Relaxed surfaces of SnPbF8 (P4/mmm)

Miller indices refer to the conventional cell with roughly a = 4.2 Å, c = 7.7 Å. A slab's termination, or an adsorbate's site, needn't be the most stable one. Unless it was free, the lattice is the bulk crystal's, which may come from another functional.

A (112) slab (40 F, 5 Pb and 5 Sn atoms), relaxed in r2SCAN+rVV10 with the first 18 atoms held:
50
Lattice="5.902 0 0 0 9.7028 0 0 0 26.1935" pbc="T T F"
F 1.476 0.364 11.926
F 4.427 0.364 11.926
F 1.476 5.215 11.926
F 4.427 5.215 11.926
F 0 7.609 11.901
F 2.951 7.6 11.895
F 0 2.83 11.957
F 2.951 2.822 11.95
Sn 2.951 4.318 13.097
Pb 2.951 9.169 13.097
F 0 5.805 14.237
F 2.951 5.813 14.243
F 0 1.027 14.293
F 2.951 1.035 14.299
F 1.476 3.42 14.268
F 4.427 3.42 14.268
F 1.476 8.271 14.268
F 4.427 8.271 14.268
F 1.839 1.776 6.918
F 4.637 3.121 7.124
F 2.041 4.855 7.327
F 4.612 5.892 7.287
F 2.579 7.97 7.549
Pb 2.924 2.934 8.092
Sn 3.07 6.316 8.299
F 4.167 1.894 9.545
F 3.206 4.606 9.468
F 0.152 9.483 9.485
F 1.506 2.37 9.571
F 1.524 6.719 9.609
F 5.878 4.546 9.685
F 4.409 6.964 9.726
Pb 5.891 1.321 10.688
Sn -0.001 6.07 10.807
Sn -0.001 2.565 15.386
Pb 5.891 7.314 15.505
F 4.409 1.671 16.467
F 5.878 4.089 16.508
F 1.524 1.916 16.584
F 1.506 6.265 16.622
F 4.167 6.741 16.649
F 3.206 4.03 16.726
F 0.152 8.855 16.709
Sn 3.07 2.319 17.895
Pb 2.924 5.702 18.102
F 2.579 0.665 18.645
F 4.612 2.743 18.907
F 2.041 3.78 18.866
F 4.637 5.514 19.07
F 1.839 6.859 19.275

A (001) slab (24 F, 3 Pb and 3 Sn atoms), relaxed in r2SCAN+rVV10 with the first 12 atoms held:
30
Lattice="4.1734 0 0 0 4.1734 0 0 0 37.5342" pbc="T T F"
F 0 0 14.911
F 2.087 2.087 14.922
Sn 0 0 16.796
F 2.087 0 16.796
F 0 2.087 16.796
F 0 0 18.681
F 2.087 2.087 18.67
F 2.087 0 20.647
F 0 2.087 20.647
Pb 2.087 2.087 20.647
F 0 0 22.613
F 2.087 2.087 22.623
F 0 0 7.229
Sn 0 0 9.095
F 2.087 0 9.074
F 0 2.087 9.074
F 0 0 10.98
F 2.087 2.087 10.968
F 2.087 0 12.945
F 0 2.087 12.945
Pb 2.087 2.087 12.945
Sn 0 0 24.497
F 2.087 0 24.497
F 0 2.087 24.497
F 0 0 26.383
F 2.087 2.087 26.364
Pb 2.087 2.087 28.34
F 2.087 0 28.38
F 0 2.087 28.38
F 2.087 2.087 30.298
